Relaxed structures from a DFT study of these cases:
- MoCl5 adsorbed on a full inhibitor layer of (dimethylamino)trimethylsilane (bound by SiMe3(NMe2) + H* → SiC3H9* + C2H7N; 2.8 per nm²) on Cu2O(100) with 5.6 bridging OH per nm² (a model of copper's native oxide)
- the reaction O-H* + MoCl5 → O-MoCl4* + HCl at a full inhibitor layer of (dimethylamino)trimethylsilane (bound by SiMe3(NMe2) + H* → SiC3H9* + C2H7N; 2.8 per nm²) on Cu2O(100) with 5.6 bridging OH per nm² (a model of copper's native oxide)
- the reaction O-[C3H9Si]* + MoCl5 → O-MoCl4* + [C3H9Si]Cl at a full inhibitor layer of (dimethylamino)trimethylsilane (bound by SiMe3(NMe2) + H* → SiC3H9* + C2H7N; 2.8 per nm²) on Cu2O(100) with 5.6 bridging OH per nm² (a model of copper's native oxide)
- MoCl5 adsorbed on a full inhibitor layer of (dimethylamino)trimethylsilane (bound by SiMe3(NMe2) + H* → SiC3H9* + C2H7N; 2.8 per nm²), less one molecule per cell, on Cu2O(100) with 5.6 bridging OH per nm² (a model of copper's native oxide)
- the reaction O-H* + MoCl5 → O-MoCl4* + HCl at a full inhibitor layer of (dimethylamino)trimethylsilane (bound by SiMe3(NMe2) + H* → SiC3H9* + C2H7N; 2.8 per nm²), less one molecule per cell, on Cu2O(100) with 5.6 bridging OH per nm² (a model of copper's native oxide)
- the reaction O-[C3H9Si]* + MoCl5 → O-MoCl4* + [C3H9Si]Cl at a full inhibitor layer of (dimethylamino)trimethylsilane (bound by SiMe3(NMe2) + H* → SiC3H9* + C2H7N; 2.8 per nm²), less one molecule per cell, on Cu2O(100) with 5.6 bridging OH per nm² (a model of copper's native oxide)

They can include metastable forms and reference structures, such as a clean host or a free molecule. Learned potentials proposed many of the starting structures, and made any amorphous part.

A slab (C12Cl5Cu64H48MoO40Si4, net moment 2.2 μB), relaxed in r2SCAN+rVV10 with the first 56 atoms held:
174
Lattice="11.9648 0 0 0 11.9648 0 0 0 30" pbc="T T F"
H 2.984 0.804 6.008
H 8.967 0.816 6.012
H 5.975 3.802 6.002
H 11.955 3.81 6.005
H 2.991 6.791 6.003
H 8.97 6.787 6
H 5.982 9.79 6.003
H 11.963 9.783 6.015
O 5.976 2.989 6.521
O 11.957 2.994 6.521
O 2.989 5.976 6.522
O 8.971 5.975 6.521
O 5.98 8.975 6.521
O 11.962 8.967 6.53
O 2.984 11.954 6.526
O 8.966 11.963 6.525
Cu 1.565 0.014 7.71
Cu 4.402 0.014 7.711
Cu 7.549 0.019 7.712
Cu 10.384 0.017 7.71
Cu 1.411 3.013 7.706
Cu 4.558 3.011 7.706
Cu 7.394 3.013 7.707
Cu 10.54 3.014 7.707
Cu 1.57 6.001 7.707
Cu 4.406 5.999 7.709
Cu 7.552 5.999 7.706
Cu 10.388 6.001 7.708
Cu 1.416 8.988 7.714
Cu 4.563 8.997 7.707
Cu 7.397 8.995 7.708
Cu 10.542 8.988 7.713
O 5.975 0.001 8.656
O 2.984 2.989 8.651
O 8.967 2.991 8.653
O 5.98 5.982 8.652
O 11.962 5.983 8.652
O 2.992 8.972 8.655
O 8.968 8.971 8.656
O 11.957 11.963 8.655
Cu 2.983 1.487 9.713
Cu 5.978 1.505 9.71
Cu 8.969 1.488 9.714
Cu 11.959 1.503 9.708
Cu 2.985 4.491 9.708
Cu 5.98 4.481 9.716
Cu 8.97 4.493 9.71
Cu 11.96 4.482 9.714
Cu 2.989 7.469 9.715
Cu 5.978 7.486 9.708
Cu 8.969 7.469 9.718
Cu 11.961 7.485 9.71
Cu 2.986 10.476 9.71
Cu 5.977 10.463 9.717
Cu 8.969 10.476 9.71
Cu 11.958 10.46 9.715
O 5.92 2.989 10.79
O 11.89 2.992 10.776
O 2.989 5.977 10.784
O 8.953 5.977 10.79
O 0.032 8.972 10.795
O 6.046 8.97 10.782
O 2.98 11.962 10.794
O 8.998 11.961 10.79
Cu 4.401 2.963 11.834
Cu 10.385 2.989 11.829
Cu 1.549 8.99 11.841
Cu 4.556 8.989 11.848
Cu 4.485 0.003 11.861
Cu 7.509 0.022 11.868
Cu 1.404 2.982 11.851
Cu 7.396 2.961 11.877
Cu 4.484 5.944 11.857
Cu 7.462 5.922 11.865
Cu 1.497 6.028 11.857
Cu 10.436 6.048 11.872
Cu 7.539 8.949 11.857
Cu 10.52 8.941 11.884
Cu 1.496 11.948 11.884
Cu 10.483 11.92 11.881
O 6.001 0.036 12.911
O 2.896 2.956 12.899
O 8.905 2.954 12.914
O 5.972 5.871 12.937
O 11.955 6.134 12.904
O 9.024 8.89 12.943
O 3.058 9.008 12.897
O 0.007 11.927 12.967
Cu 11.846 1.589 13.824
Cu 2.972 4.534 13.833
Cu 11.834 4.553 13.809
Cu 3.088 7.432 13.843
Cu 6.076 10.383 13.781
Cu 2.911 1.415 13.899
Cu 9.05 1.383 13.855
Cu 5.712 1.541 13.924
Cu 5.737 4.306 13.882
Cu 8.818 4.513 13.876
Cu 8.838 7.341 13.911
Cu 6.025 7.451 13.871
Cu 0.266 7.628 13.932
Cu 9.075 10.457 13.887
Cu 3 10.558 13.883
Cu 0.225 10.405 13.974
O 11.646 3.087 14.876
O 6.177 8.937 14.921
O 3.039 5.979 14.978
O 9.069 11.91 15.008
O 5.382 2.935 15.073
O 8.601 5.913 15.052
O 0.553 9.004 15.117
O 2.841 11.961 15.076
H 3.844 5.923 15.511
H 9.835 11.952 15.596
H 3.571 0.011 15.708
H 9.257 5.861 15.76
H 8.194 3.061 16.005
H 9.866 8.048 16.346
H 3.406 9.387 16.305
H 5.606 11.668 16.256
H 11.691 0.664 16.526
H 2.255 2.663 16.469
Si 11.805 3.118 16.54
H 6.094 5.537 16.451
Si 5.894 9.206 16.547
H 7.287 11.228 16.533
H 7.725 1.481 16.64
H 1.957 4.399 16.613
H 0.975 6.527 16.609
H 9.839 9.786 16.621
Si 5.831 3.063 16.684
C 7.617 2.558 16.791
H 10.993 5.45 16.754
H 3.9 7.763 16.783
Si 0.203 8.889 16.752
C 6.26 11.002 16.83
C 4.113 8.825 16.924
C 10.315 8.853 16.939
H 10.139 1.389 17.047
C 1.626 3.415 16.954
H 7.534 7.393 17.012
H 1.333 11.094 16.954
C 11.227 1.457 17.124
H 9.678 4.277 17.066
H 4.011 1.42 17.155
C 10.737 4.492 17.216
C 5.602 4.856 17.154
H 4.537 5.1 17.226
C 0.928 7.292 17.388
C 6.99 8.133 17.604
C 4.725 1.997 17.747
C 0.926 10.357 17.651
H 8.061 2.808 17.756
H 1.945 7.439 17.752
H 6.155 11.253 17.889
H 1.798 3.351 18.031
H 10.036 8.69 17.983
H 3.902 9.062 17.971
H 6.033 5.046 18.141
H 7.72 8.747 18.134
H 11.474 1.272 18.17
H 0.333 6.9 18.216
H 10.891 4.599 18.293
H 1.739 10.05 18.31
H 0.172 10.853 18.266
H 5.294 1.3 18.362
H 4.138 2.617 18.426
H 6.404 7.597 18.353
Cl 8.998 11.503 19.066
Cl 6.944 2.758 20.384
Cl 10.117 2.226 20.477
Mo 8.19 0.89 20.713
Cl 6.208 11.586 20.657
Cl 8.659 0.332 22.809

A slab (C12Cu64H48O40Si4), relaxed in r2SCAN+rVV10 with the first 56 atoms held:
168
Lattice="11.9648 0 0 0 11.9648 0 0 0 25" pbc="T T F"
H 2.984 0.804 6.008
H 8.967 0.816 6.012
H 5.975 3.802 6.002
H 11.955 3.81 6.005
H 2.991 6.791 6.003
H 8.97 6.787 6
H 5.982 9.79 6.003
H 11.963 9.783 6.015
O 5.976 2.989 6.521
O 11.957 2.994 6.521
O 2.989 5.976 6.522
O 8.971 5.975 6.521
O 5.98 8.975 6.521
O 11.962 8.967 6.53
O 2.984 11.954 6.526
O 8.966 11.963 6.525
Cu 1.565 0.014 7.71
Cu 4.402 0.014 7.711
Cu 7.549 0.019 7.712
Cu 10.384 0.017 7.71
Cu 1.411 3.013 7.706
Cu 4.558 3.011 7.706
Cu 7.394 3.013 7.707
Cu 10.54 3.014 7.707
Cu 1.57 6.001 7.707
Cu 4.406 5.999 7.708
Cu 7.552 5.999 7.706
Cu 10.388 6.001 7.708
Cu 1.416 8.988 7.714
Cu 4.563 8.997 7.707
Cu 7.397 8.995 7.708
Cu 10.542 8.988 7.713
O 5.975 0.001 8.656
O 2.984 2.989 8.651
O 8.967 2.991 8.653
O 5.98 5.982 8.652
O 11.962 5.983 8.652
O 2.992 8.972 8.655
O 8.968 8.971 8.656
O 11.957 11.963 8.655
Cu 2.983 1.487 9.713
Cu 5.978 1.505 9.71
Cu 8.969 1.488 9.714
Cu 11.959 1.503 9.708
Cu 2.985 4.491 9.708
Cu 5.98 4.481 9.716
Cu 8.97 4.493 9.71
Cu 11.96 4.482 9.714
Cu 2.989 7.469 9.715
Cu 5.978 7.486 9.708
Cu 8.969 7.469 9.718
Cu 11.961 7.485 9.71
Cu 2.986 10.476 9.71
Cu 5.977 10.463 9.717
Cu 8.969 10.476 9.71
Cu 11.958 10.46 9.715
O 5.913 2.99 10.791
O 11.873 2.992 10.78
O 2.992 5.977 10.788
O 8.955 5.977 10.792
O 0.042 8.971 10.793
O 6.044 8.97 10.785
O 2.991 11.962 10.792
O 9.008 11.962 10.789
Cu 4.395 2.97 11.835
Cu 10.372 2.987 11.841
Cu 1.557 8.984 11.837
Cu 7.547 8.959 11.843
Cu 7.525 0.017 11.873
Cu 1.388 2.982 11.854
Cu 7.382 2.968 11.887
Cu 7.466 5.937 11.873
Cu 1.5 6.005 11.865
Cu 4.487 5.961 11.864
Cu 10.44 6.027 11.877
Cu 4.562 8.979 11.861
Cu 10.533 8.953 11.882
Cu 10.496 11.931 11.877
Cu 1.514 11.956 11.889
Cu 4.497 11.961 11.855
O 6.01 0.026 12.912
O 2.885 2.957 12.897
O 8.887 2.956 12.929
O 11.956 6.078 12.92
O 9.031 8.928 12.931
O 3.057 8.996 12.901
O 5.976 5.907 12.951
O 0.021 11.943 12.966
Cu 9.051 1.372 13.849
Cu 11.847 1.588 13.848
Cu 2.97 4.548 13.813
Cu 11.813 4.491 13.823
Cu 3.072 7.41 13.83
Cu 6.149 10.387 13.799
Cu 2.959 1.396 13.867
Cu 5.748 1.55 13.901
Cu 5.75 4.31 13.852
Cu 8.869 4.542 13.856
Cu 8.904 7.36 13.88
Cu 6.106 7.497 13.868
Cu 0.253 7.602 13.912
Cu 0.248 10.4 13.938
Cu 9.091 10.504 13.868
Cu 3.045 10.566 13.858
O 11.618 3.052 14.95
O 3.06 5.972 14.995
O 6.338 8.961 14.957
O 9.156 11.925 15.048
O 5.428 2.937 15.071
O 8.74 5.943 15.059
O 0.56 8.993 15.087
O 3.018 11.961 15.082
H 3.914 5.921 15.444
H 3.87 0.02 15.538
H 10.027 11.963 15.465
H 9.486 5.902 15.67
H 8.25 3.236 16.162
H 3.622 9.478 16.366
H 2.239 2.504 16.538
H 5.99 5.555 16.48
H 9.927 8.152 16.528
H 5.955 11.64 16.489
H 7.802 1.589 16.607
Si 11.825 3.124 16.59
H 2.051 4.261 16.553
H 1.146 6.599 16.644
Si 6.084 9.149 16.583
Si 5.843 3.079 16.669
H 4.018 7.802 16.734
Si 0.31 8.946 16.727
H 9.969 9.899 16.711
H 11.661 0.683 16.836
H 11.152 5.501 16.752
H 7.599 11.088 16.759
H 1.43 11.173 16.8
C 7.641 2.642 16.853
H 7.561 7.178 16.929
C 1.667 3.328 16.975
C 4.286 8.838 16.956
C 10.437 8.969 17.048
C 6.555 10.897 17.024
H 9.782 4.427 17.147
H 4.176 1.269 17.207
H 10.089 1.453 17.154
C 5.518 4.848 17.171
H 4.442 5.043 17.217
C 11.167 1.536 17.308
C 10.857 4.578 17.259
C 1.049 7.369 17.413
C 1.103 10.437 17.539
C 7.132 7.955 17.567
C 4.811 1.959 17.766
H 2.05 7.549 17.806
H 8.007 2.814 17.87
H 4.073 9.013 18.014
H 1.854 3.336 18.052
H 7.957 8.476 18.053
H 10.232 8.861 18.117
H 1.985 10.149 18.113
H 6.43 11.079 18.095
H 5.924 5.053 18.165
H 0.437 6.97 18.225
H 0.407 10.925 18.224
H 11.061 4.727 18.323
H 6.54 7.463 18.341
H 5.45 1.364 18.42
H 11.361 1.463 18.382
H 4.144 2.552 18.395

A slab (C12Cu64H48O40Si4), relaxed in r2SCAN+rVV10 with the first 56 atoms held:
168
Lattice="11.9648 0 0 0 11.9648 0 0 0 25" pbc="T T F"
H 2.984 0.804 6.008
H 8.967 0.816 6.012
H 5.975 3.802 6.002
H 11.955 3.81 6.005
H 2.991 6.791 6.003
H 8.97 6.787 6
H 5.982 9.79 6.003
H 11.963 9.783 6.015
O 5.976 2.989 6.521
O 11.957 2.994 6.521
O 2.989 5.976 6.522
O 8.971 5.975 6.521
O 5.98 8.975 6.521
O 11.962 8.967 6.53
O 2.984 11.954 6.526
O 8.966 11.963 6.525
Cu 1.565 0.014 7.71
Cu 4.402 0.014 7.711
Cu 7.549 0.019 7.712
Cu 10.384 0.017 7.71
Cu 1.411 3.013 7.706
Cu 4.558 3.011 7.706
Cu 7.394 3.013 7.707
Cu 10.54 3.014 7.707
Cu 1.57 6.001 7.707
Cu 4.406 5.999 7.708
Cu 7.552 5.999 7.706
Cu 10.388 6.001 7.708
Cu 1.416 8.988 7.714
Cu 4.563 8.997 7.707
Cu 7.397 8.995 7.708
Cu 10.542 8.988 7.713
O 5.975 0.001 8.656
O 2.984 2.989 8.651
O 8.967 2.991 8.653
O 5.98 5.982 8.652
O 11.962 5.983 8.652
O 2.992 8.972 8.655
O 8.968 8.971 8.656
O 11.957 11.963 8.655
Cu 2.983 1.487 9.713
Cu 5.978 1.505 9.71
Cu 8.969 1.488 9.714
Cu 11.959 1.503 9.708
Cu 2.985 4.491 9.708
Cu 5.98 4.481 9.716
Cu 8.97 4.493 9.71
Cu 11.96 4.482 9.714
Cu 2.989 7.469 9.715
Cu 5.978 7.486 9.708
Cu 8.969 7.469 9.718
Cu 11.961 7.485 9.71
Cu 2.986 10.476 9.71
Cu 5.977 10.463 9.717
Cu 8.969 10.476 9.71
Cu 11.958 10.46 9.715
O 5.915 2.988 10.789
O 11.89 2.992 10.788
O 3 5.978 10.789
O 8.99 5.978 10.794
O 0.046 8.971 10.792
O 6.016 8.969 10.787
O 2.993 11.963 10.791
O 8.973 11.962 10.788
Cu 4.404 2.972 11.839
Cu 10.384 3.008 11.849
Cu 7.523 8.943 11.837
Cu 1.552 8.981 11.846
Cu 1.503 0.024 11.869
Cu 10.474 0.002 11.855
Cu 1.401 2.994 11.875
Cu 7.388 2.985 11.88
Cu 7.505 5.934 11.88
Cu 1.524 5.975 11.887
Cu 4.501 5.958 11.859
Cu 10.482 5.998 11.877
Cu 10.529 8.944 11.872
Cu 4.542 8.98 11.877
Cu 4.478 11.926 11.88
Cu 7.492 11.95 11.88
O 0.002 0.047 12.935
O 2.908 2.986 12.913
O 8.888 3.016 12.926
O 5.999 5.891 12.933
O 0.022 6.005 12.946
O 9.017 8.921 12.906
O 3.041 9.007 12.926
O 5.988 11.898 12.933
Cu 9.019 1.415 13.82
Cu 11.803 1.654 13.834
Cu 3.028 4.574 13.833
Cu 0.18 7.613 13.831
Cu 6.157 10.311 13.844
Cu 9.085 10.511 13.824
Cu 2.935 1.415 13.867
Cu 5.79 1.485 13.885
Cu 5.825 4.308 13.86
Cu 11.798 4.449 13.904
Cu 8.958 4.581 13.89
Cu 3.1 7.421 13.85
Cu 8.989 7.358 13.873
Cu 6.135 7.451 13.888
Cu 0.136 10.447 13.892
Cu 2.97 10.582 13.873
O 5.545 2.901 15.028
O 3.136 5.993 15.024
O 6.365 8.886 15.002
O 0.377 9.021 15.024
O 9.156 11.947 14.987
O 2.946 0.019 15.089
O 11.541 3.034 15.054
O 8.976 5.977 15.111
H 10.041 0.016 15.376
H 4.004 5.951 15.448
H 2.098 0.012 15.552
H 9.824 5.978 15.575
H 9.571 8.491 16.348
H 2.394 2.685 16.393
H 8.296 3.281 16.387
H 3.73 9.632 16.404
H 0.064 0.408 16.522
H 11.919 6.301 16.463
H 6.179 11.529 16.549
H 7.921 1.561 16.575
H 1.91 4.374 16.562
Si 0.07 8.789 16.634
Si 6.125 9.061 16.636
Si 5.862 2.926 16.657
Si 11.899 2.911 16.665
H 5.939 5.405 16.658
H 1.59 6.854 16.771
H 3.913 7.919 16.805
H 9.971 10.144 16.813
H 7.791 10.874 16.805
H 4.36 0.946 16.886
C 7.669 2.565 16.929
C 1.72 3.361 16.929
H 7.598 7.067 16.939
C 0.543 7.031 17.029
C 4.303 8.921 17.008
C 10.23 9.095 16.981
H 10.109 4.614 17.126
H 1.734 10.602 17.146
C 6.742 10.758 17.082
H 10.48 0.958 17.198
C 11.559 1.145 17.184
H 4.346 4.8 17.193
C 5.427 4.641 17.253
C 4.808 1.675 17.567
C 7.061 7.755 17.597
C 10.803 4.013 17.716
C 1.083 9.937 17.716
H 7.925 2.626 17.991
H 1.982 3.334 17.991
H 9.997 8.865 18.024
H 3.996 2.17 18.1
H 0.406 6.817 18.093
H 4.11 9.146 18.061
H 11.934 0.959 18.194
H 6.383 7.169 18.218
H 6.642 10.95 18.154
H 5.406 1.128 18.298
H 11.397 4.692 18.329
H 5.723 4.79 18.295
H 7.795 8.224 18.255
H 0.437 10.554 18.343
H 10.191 3.405 18.385
H 1.735 9.357 18.372

A slab (C12Cl4Cu64H47MoO40Si4, net moment 1 μB), relaxed in r2SCAN+rVV10 with the first 56 atoms held:
172
Lattice="11.9648 0 0 0 11.9648 0 0 0 30" pbc="T T F"
H 2.984 0.804 6.008
H 8.967 0.816 6.012
H 5.975 3.802 6.002
H 11.955 3.81 6.005
H 2.991 6.791 6.003
H 8.97 6.787 6
H 5.982 9.79 6.003
H 11.963 9.783 6.015
O 5.976 2.989 6.521
O 11.957 2.994 6.521
O 2.989 5.976 6.522
O 8.971 5.975 6.521
O 5.98 8.975 6.521
O 11.962 8.967 6.53
O 2.984 11.954 6.526
O 8.966 11.963 6.525
Cu 1.565 0.014 7.71
Cu 4.402 0.014 7.711
Cu 7.549 0.019 7.712
Cu 10.384 0.017 7.71
Cu 1.411 3.013 7.706
Cu 4.558 3.011 7.706
Cu 7.394 3.013 7.707
Cu 10.54 3.014 7.707
Cu 1.57 6.001 7.707
Cu 4.406 5.999 7.709
Cu 7.552 5.999 7.706
Cu 10.388 6.001 7.708
Cu 1.416 8.988 7.714
Cu 4.563 8.997 7.707
Cu 7.397 8.995 7.708
Cu 10.542 8.988 7.713
O 5.975 0.001 8.656
O 2.984 2.989 8.651
O 8.967 2.991 8.653
O 5.98 5.982 8.652
O 11.962 5.983 8.652
O 2.992 8.972 8.655
O 8.968 8.971 8.656
O 11.957 11.963 8.655
Cu 2.983 1.487 9.713
Cu 5.978 1.505 9.71
Cu 8.969 1.488 9.714
Cu 11.959 1.503 9.708
Cu 2.985 4.491 9.708
Cu 5.98 4.481 9.716
Cu 8.97 4.493 9.71
Cu 11.96 4.482 9.714
Cu 2.989 7.469 9.715
Cu 5.978 7.486 9.708
Cu 8.969 7.469 9.718
Cu 11.961 7.485 9.71
Cu 2.986 10.476 9.71
Cu 5.977 10.463 9.717
Cu 8.969 10.476 9.71
Cu 11.958 10.46 9.715
O 6.099 2.995 10.793
O 11.84 2.984 10.787
O 2.905 5.976 10.77
O 9.017 5.982 10.778
O 6.197 8.976 10.768
O 11.808 8.962 10.795
O 2.925 11.961 10.791
O 8.973 11.963 10.814
Cu 4.468 5.946 11.741
Cu 1.415 8.921 11.74
Cu 4.605 8.993 11.676
Cu 4.463 0.131 11.82
Cu 1.423 2.944 11.768
Cu 4.552 2.973 11.793
Cu 1.407 5.916 11.845
Cu 7.485 5.946 11.771
Cu 1.385 11.828 11.828
Cu 7.504 0.14 11.911
Cu 7.549 2.909 11.946
Cu 10.409 2.864 11.943
Cu 10.453 5.941 11.91
Cu 10.416 9.04 12.003
Cu 7.591 9.207 11.964
Cu 10.36 11.841 12.012
O 3.029 8.954 12.609
O 2.975 2.899 12.741
O 5.975 5.943 12.79
O 5.964 0.33 12.894
O 11.925 5.865 12.988
O 11.9 11.604 12.981
O 8.989 2.717 13.09
O 9.007 9.337 13.161
Cu 3.046 4.494 13.637
Cu 3.052 7.418 13.602
Cu 2.904 10.466 13.621
Cu 5.875 10.598 13.587
Cu 2.815 1.347 13.691
Cu 5.944 7.558 13.666
Cu 11.863 1.261 13.846
Cu 5.972 4.424 13.835
Cu 8.818 4.42 13.764
Cu 8.763 7.618 13.784
Cu 0.019 4.246 13.859
Cu 0.258 7.417 13.923
Cu 9.176 0.978 14.01
Cu 5.947 1.782 14.037
Cu 0.125 10.107 14.067
O 8.485 6.014 14.647
O 5.844 9.098 14.649
O 3.046 5.975 14.729
Cu 9.485 10.308 14.691
O 2.718 11.854 14.806
O 0.092 2.74 14.917
O 5.906 3.194 15.218
O 0.497 8.714 15.22
H 1.858 11.801 15.242
H 3.834 5.967 15.287
H 8.843 6.024 15.543
H 4.589 11.562 15.72
H 3.077 2.814 16.061
H 3.099 8.981 16.132
Cl 8.546 1.074 16.16
H 5.55 6.025 16.218
H 8.613 3.883 16.316
H 2.395 4.432 16.252
H 10.503 6.556 16.301
Si 5.537 9.389 16.26
H 6.258 11.799 16.279
H 1.117 5.954 16.433
H 9.676 8.125 16.373
C 5.344 11.226 16.433
Si 0.643 2.692 16.492
O 9.763 10.532 16.508
H 0.116 0.235 16.58
C 2.347 3.411 16.618
H 3.96 7.541 16.671
Si 6.158 3.706 16.777
C 10.433 7.504 16.849
Si 0.203 8.204 16.789
C 3.927 8.623 16.751
H 1.848 0.575 16.876
H 7.027 7.539 16.855
C 0.828 0.922 17.05
H 4.168 5.214 17.026
C 5.251 5.325 17.009
H 7.876 9.058 17.002
H 11.229 4.637 17.126
C 7.95 4.112 17.153
C 1.199 6.696 17.229
C 6.92 8.571 17.199
H 8.068 5.167 17.417
H 2.252 6.869 17.422
H 4.963 11.476 17.425
H 10.436 3.117 17.535
C 11.393 3.635 17.526
H 4.566 2.024 17.681
H 2.657 3.415 17.668
H 1.676 9.924 17.693
H 3.698 8.861 17.794
H 10.11 7.28 17.867
H 0.012 10.432 17.938
C 5.523 2.449 17.983
H 8.306 3.523 18.001
H 5.546 5.788 17.955
C 0.675 9.574 17.95
Mo 9.184 11.262 17.993
H 0.669 0.849 18.125
H 6.231 1.632 18.101
H 0.754 6.262 18.13
H 6.771 8.559 18.28
H 11.732 3.736 18.56
H 5.393 2.917 18.964
H 0.704 9.196 18.974
Cl 7.142 11.43 18.973
Cl 10.298 0.888 19.151
Cl 9.721 9.599 19.489

A slab (C12Cu64H48O40Si4), relaxed in r2SCAN+rVV10 with the first 56 atoms held:
168
Lattice="11.9648 0 0 0 11.9648 0 0 0 25" pbc="T T F"
H 2.984 0.804 6.008
H 8.967 0.816 6.012
H 5.975 3.802 6.002
H 11.955 3.81 6.005
H 2.991 6.791 6.003
H 8.97 6.787 6
H 5.982 9.79 6.003
H 11.963 9.783 6.015
O 5.976 2.989 6.521
O 11.957 2.994 6.521
O 2.989 5.976 6.522
O 8.971 5.975 6.521
O 5.98 8.975 6.521
O 11.962 8.967 6.53
O 2.984 11.954 6.526
O 8.966 11.963 6.525
Cu 1.565 0.014 7.71
Cu 4.402 0.014 7.711
Cu 7.549 0.019 7.712
Cu 10.384 0.017 7.71
Cu 1.411 3.013 7.706
Cu 4.558 3.011 7.706
Cu 7.394 3.013 7.707
Cu 10.54 3.014 7.707
Cu 1.57 6.001 7.707
Cu 4.406 5.999 7.708
Cu 7.552 5.999 7.706
Cu 10.388 6.001 7.708
Cu 1.416 8.988 7.714
Cu 4.563 8.997 7.707
Cu 7.397 8.995 7.708
Cu 10.542 8.988 7.713
O 5.975 0.001 8.656
O 2.984 2.989 8.651
O 8.967 2.991 8.653
O 5.98 5.982 8.652
O 11.962 5.983 8.652
O 2.992 8.972 8.655
O 8.968 8.971 8.656
O 11.957 11.963 8.655
Cu 2.983 1.487 9.713
Cu 5.978 1.505 9.71
Cu 8.969 1.488 9.714
Cu 11.959 1.503 9.708
Cu 2.985 4.491 9.708
Cu 5.98 4.481 9.716
Cu 8.97 4.493 9.71
Cu 11.96 4.482 9.714
Cu 2.989 7.469 9.715
Cu 5.978 7.486 9.708
Cu 8.969 7.469 9.718
Cu 11.961 7.485 9.71
Cu 2.986 10.476 9.71
Cu 5.977 10.463 9.717
Cu 8.969 10.476 9.71
Cu 11.958 10.46 9.715
O 5.989 2.99 10.787
O 11.959 2.99 10.794
O 3.006 5.978 10.789
O 9.023 5.976 10.792
O 5.932 8.97 10.789
O 11.889 8.971 10.783
O 2.96 11.963 10.794
O 9.015 11.961 10.79
Cu 4.488 2.984 11.847
Cu 4.525 5.992 11.833
Cu 10.395 8.941 11.847
Cu 4.413 8.997 11.832
Cu 4.479 11.942 11.837
Cu 7.507 11.917 11.837
Cu 1.493 0.053 11.909
Cu 10.481 0.061 11.903
Cu 1.485 2.992 11.864
Cu 7.485 2.976 11.853
Cu 10.478 2.969 11.876
Cu 10.51 5.921 11.881
Cu 1.532 5.951 11.888
Cu 7.534 5.988 11.868
Cu 7.409 8.926 11.878
Cu 1.402 9.006 11.857
O 8.976 2.94 12.927
O 2.989 2.996 12.912
O 6.024 6.01 12.905
O 8.913 8.888 12.927
O 2.902 9.047 12.892
O 5.999 11.886 12.88
O 0.004 0.129 12.991
O 0.041 5.899 12.964
Cu 5.979 1.492 13.828
Cu 5.997 4.391 13.778
Cu 3.132 4.591 13.813
Cu 3.061 7.466 13.805
Cu 11.87 7.52 13.825
Cu 5.843 10.315 13.83
Cu 8.889 10.479 13.84
Cu 11.836 10.461 13.822
Cu 3.078 1.436 13.873
Cu 8.891 1.365 13.863
Cu 9.042 4.497 13.887
Cu 9.047 7.306 13.857
Cu 5.829 7.549 13.889
Cu 3.03 10.607 13.854
Cu 0.11 1.636 14.04
Cu 0.117 4.388 14.009
O 5.963 2.95 14.935
O 3.336 6.044 14.941
O 11.675 8.99 14.923
O 8.749 11.894 15.017
O 3.122 0.032 15.078
O 9.102 5.905 15.076
O 5.588 8.952 15.06
O 0.203 3.025 15.252
H 3.99 0.017 15.504
H 9.962 5.916 15.517
H 2.674 6.005 15.641
H 9.486 11.889 15.641
H 8.431 9.097 16.159
H 7.164 5.352 16.428
H 6.257 11.54 16.424
H 8.584 2.686 16.534
H 5.398 5.452 16.526
H 2.357 8.523 16.468
Si 6.166 3.11 16.571
Si 11.904 9.062 16.558
H 2.095 10.264 16.559
H 2.759 4.256 16.655
H 7.9 7.49 16.656
Si 6.011 9.077 16.655
H 11.246 11.422 16.675
H 1.721 0.947 16.772
H 3.87 2.181 16.771
H 11.711 6.61 16.759
H 7.719 1.198 16.926
Si 0.533 3.136 16.871
C 6.278 4.932 16.914
H 1.453 5.443 16.938
C 7.786 8.557 16.862
C 1.744 9.3 16.937
C 7.742 2.275 17.099
H 4.365 7.28 17.136
H 9.867 10.383 17.121
C 5.78 10.865 17.143
C 1.829 4.447 17.193
H 10.19 7.394 17.213
C 10.944 10.522 17.221
H 4.713 11.1 17.205
H 10.407 4.438 17.329
C 11.277 7.463 17.291
C 1.153 1.503 17.523
C 4.703 2.346 17.459
C 4.912 8.012 17.732
C 10.968 3.636 17.816
H 0.329 0.875 17.863
H 4.955 1.384 17.907
H 10.289 2.793 17.944
H 8.146 8.749 17.877
H 6.349 5.139 17.986
H 1.93 9.269 18.014
H 6.211 11.074 18.127
H 7.931 2.452 18.162
H 4.342 3.001 18.256
H 2.067 4.469 18.261
H 11.547 7.357 18.345
H 4.182 8.62 18.268
H 11.164 10.698 18.278
H 1.814 1.668 18.379
H 5.502 7.462 18.467
H 11.246 3.993 18.813
